Relaxed structures: Pm-3m RuAl(110) on Fd-3m Ca2Ta2O7(110)

6 cells of RuAl(110) on 1 of Ca2Ta2O7(110), with [1-12] along [1-10]; the film is strained by +0.9% and +0.9% in the plane and −0.5% along its normal. The learned potential PET-MAD placed the film on the substrate, for up to three pairs of terminations. DFT then relaxed up to 6 Å on each side of the interface, with the rest of the substrate held and the rest of the film rigid, and the same atoms of each slab alone.

The interface (36 Al, 20 Ca, 70 O, 36 Ru and 20 Ta atoms), relaxed in r2SCAN+rVV10:
182
Lattice="7.3624 0 0 0 10.412 0 0 0 44.8" pbc="T T F"
O 1.496 2.85 6.721
O 5.858 2.854 6.724
Ta 7.36 3.796 7.22
Ca 3.674 3.957 7.229
O 1.374 5.404 7.478
O 5.997 5.409 7.478
O 3.683 6.171 8.638
Ca 1.878 1.303 8.842
Ca 5.479 1.301 8.845
O 0.001 7.269 8.946
O 3.678 2.781 8.988
O 7.361 3.283 9.02
Ta 1.757 6.418 9.033
Ta 5.605 6.418 9.034
O 3.68 10.106 8.977
O 7.361 0.306 9.172
O 2.258 7.916 10.188
O 5.108 7.92 10.189
O 1.47 5.216 10.417
O 5.891 5.217 10.418
Ta 3.681 9.238 10.595
Ca 0 9.182 10.727
Ta 0 3.818 10.893
Ca 3.681 3.782 10.95
O 1.455 2.666 11.239
O 5.905 2.667 11.238
O 2.255 0.044 11.255
O 5.104 0.046 11.257
O 0 0.595 12.651
Ta 1.841 1.302 12.651
Ta 5.522 1.302 12.651
O 3.681 2.008 12.651
O 0 4.611 12.651
O 3.681 5.206 12.651
Ca 1.841 6.508 12.651
Ca 5.522 6.508 12.651
O 0 7.809 12.651
O 3.681 8.404 12.651
O 2.261 0 14.071
O 5.101 0 14.071
O 1.42 2.603 14.071
O 5.943 2.603 14.071
Ta 0 3.905 14.492
Ca 3.681 3.905 14.492
Ca 0 9.111 14.492
Ta 3.681 9.111 14.492
O 1.42 5.206 14.913
O 5.943 5.206 14.913
O 2.261 7.809 14.913
O 5.101 7.809 14.913
O 0 0 16.332
Ca 1.841 1.302 16.332
Ca 5.522 1.302 16.332
O 3.681 2.603 16.332
O 0 3.198 16.332
O 3.681 5.801 16.332
Ta 1.841 6.508 16.332
Ta 5.522 6.508 16.332
O 0 7.214 16.332
O 3.681 9.817 16.332
O 1.42 5.206 17.752
O 5.943 5.206 17.752
O 2.261 7.809 17.752
O 5.101 7.809 17.752
Ta 0 3.905 18.173
Ca 3.681 3.905 18.173
Ca 0 9.111 18.173
Ta 3.681 9.111 18.173
O 2.261 0 18.594
O 5.101 0 18.594
O 1.42 2.603 18.594
O 5.943 2.603 18.594
Ca 1.856 6.6 19.93
O 0.001 0.618 19.994
Ta 1.848 1.265 19.982
Ta 5.516 1.261 19.981
O 3.683 2.025 19.979
O 0.027 4.621 20.02
O 3.662 5.251 19.973
Ca 5.462 6.629 19.966
O 7.355 7.848 20.037
O 3.658 8.463 20.016
O 2.252 0.04 21.413
O 5.11 0.034 21.412
O 1.45 2.649 21.406
O 5.922 2.636 21.401
Ca 3.694 3.774 21.621
Ta 7.358 3.786 21.821
Ca 7.351 9.205 21.921
O 5.853 5.25 22.144
Ta 3.679 9.274 22.085
O 1.458 5.26 22.279
O 5.076 7.893 22.356
O 2.196 7.959 22.47
O 0.015 0.264 23.495
Ta 5.55 6.417 23.533
O 3.712 2.751 23.577
Ta 1.719 6.499 23.601
O 7.348 3.32 23.669
O 3.705 10.088 23.71
Ca 1.867 1.318 23.814
Ca 5.531 1.308 23.806
O 7.288 7.237 23.789
O 3.637 6.219 23.976
O 5.861 5.112 24.901
Ca 3.562 4.114 25.167
O 1.413 5.399 25.219
Ta 0.004 3.969 25.612
O 1.542 2.735 25.843
O 6.168 2.327 26.124
Al 6.5 1.124 27.526
Ru 1.375 5.592 27.502
Ru 6.383 9.005 27.641
Ru 1.593 0.283 27.711
Al 1.585 2.919 27.694
Al 6.314 6.433 27.743
Ru 3.899 7.355 27.671
Al 1.448 8.156 27.69
Al 4.007 9.925 27.668
Ru 3.999 2.17 27.79
Ru 6.2 3.824 27.776
Al 3.821 4.835 27.955
Ru 5.155 0.394 29.747
Ru 0.205 2.11 29.675
Al 0.223 4.736 29.748
Al 5.135 8.209 29.742
Al 0.227 9.911 29.74
Al 2.684 1.26 29.788
Ru 2.626 3.848 29.821
Ru 5.15 5.612 29.842
Al 2.649 6.47 29.754
Ru 0.23 7.319 29.782
Ru 2.685 9.065 29.777
Al 5.078 2.981 29.899
Al 6.353 1.258 31.849
Ru 6.348 9.072 31.844
Ru 1.433 0.389 31.852
Ru 3.88 2.109 31.897
Al 1.415 2.977 31.862
Ru 6.363 3.86 31.871
Al 3.889 4.726 31.886
Ru 1.443 5.594 31.862
Al 6.367 6.474 31.89
Ru 3.891 7.344 31.853
Al 1.44 8.201 31.865
Al 3.902 9.939 31.852
Ru 5.12 0.39 33.968
Al 2.665 1.258 33.952
Ru 0.212 2.125 33.968
Al 5.12 2.993 33.952
Ru 2.666 3.86 33.968
Al 0.211 4.728 33.952
Ru 5.12 5.596 33.968
Al 2.665 6.464 33.952
Ru 0.212 7.331 33.968
Al 5.12 8.199 33.952
Ru 2.666 9.066 33.968
Al 0.211 9.934 33.952
Ru 1.44 0.389 36.023
Ru 3.894 2.125 36.023
Ru 6.348 3.86 36.023
Ru 1.44 5.595 36.023
Ru 3.894 7.331 36.023
Ru 6.348 9.066 36.023
Al 6.348 1.257 36.057
Al 1.439 2.992 36.057
Al 3.894 4.728 36.057
Al 6.348 6.463 36.057
Al 1.439 8.198 36.057
Al 3.894 9.934 36.057
Ru 5.123 0.391 38.111
Al 2.668 1.26 38.08
Ru 0.215 2.126 38.111
Al 5.122 2.995 38.08
Ru 2.669 3.862 38.111
Al 0.214 4.73 38.08
Ru 5.123 5.597 38.111
Al 2.668 6.466 38.08
Ru 0.215 7.332 38.111
Al 5.122 8.201 38.08
Ru 2.669 9.068 38.111
Al 0.214 9.936 38.08

The strained slab of Pm-3m RuAl(110) alone (36 Al and 36 Ru atoms), relaxed in r2SCAN+rVV10:
72
Lattice="7.3624 0 0 0 10.412 0 0 0 24" pbc="T T F"
Ru 1.379 0.387 6.778
Al 6.287 1.254 6.815
Ru 3.833 2.124 6.778
Al 1.379 2.99 6.815
Ru 6.287 3.857 6.778
Al 3.833 4.727 6.815
Ru 1.379 5.593 6.778
Al 6.288 6.46 6.815
Ru 3.834 7.33 6.779
Al 1.379 8.196 6.815
Ru 6.287 9.063 6.779
Al 3.833 9.933 6.815
Al 2.607 1.254 8.848
Al 5.061 2.989 8.849
Al 0.152 4.724 8.848
Al 2.607 6.46 8.848
Al 5.061 8.195 8.849
Al 0.152 9.93 8.848
Ru 5.061 0.386 8.886
Ru 0.152 2.121 8.885
Ru 2.607 3.857 8.885
Ru 5.061 5.592 8.886
Ru 0.152 7.328 8.885
Ru 2.607 9.063 8.885
Ru 1.379 0.387 10.941
Ru 3.833 2.122 10.941
Ru 6.287 3.857 10.941
Ru 1.379 5.593 10.941
Ru 3.833 7.328 10.941
Ru 6.287 9.063 10.941
Al 6.287 1.254 10.961
Al 1.379 2.99 10.961
Al 3.833 4.725 10.961
Al 6.287 6.461 10.961
Al 1.379 8.196 10.961
Al 3.833 9.931 10.961
Al 2.605 1.254 13.034
Al 5.059 2.989 13.034
Al 0.151 4.725 13.034
Al 2.605 6.46 13.034
Al 5.059 8.195 13.034
Al 0.151 9.931 13.034
Ru 5.06 0.386 13.05
Ru 0.152 2.122 13.05
Ru 2.606 3.857 13.05
Ru 5.06 5.592 13.05
Ru 0.152 7.328 13.05
Ru 2.606 9.063 13.05
Ru 1.38 0.386 15.105
Al 6.288 1.254 15.14
Ru 3.834 2.121 15.105
Al 1.379 2.989 15.14
Ru 6.288 3.857 15.105
Al 3.834 4.724 15.14
Ru 1.38 5.592 15.105
Al 6.288 6.46 15.14
Ru 3.834 7.327 15.105
Al 1.379 8.195 15.14
Ru 6.288 9.062 15.105
Al 3.834 9.93 15.14
Ru 5.063 0.387 17.193
Al 2.608 1.256 17.163
Ru 0.155 2.123 17.193
Al 5.062 2.991 17.163
Ru 2.609 3.858 17.193
Al 0.154 4.727 17.163
Ru 5.063 5.593 17.193
Al 2.608 6.462 17.163
Ru 0.155 7.329 17.193
Al 5.062 8.197 17.163
Ru 2.609 9.064 17.193
Al 0.154 9.933 17.163
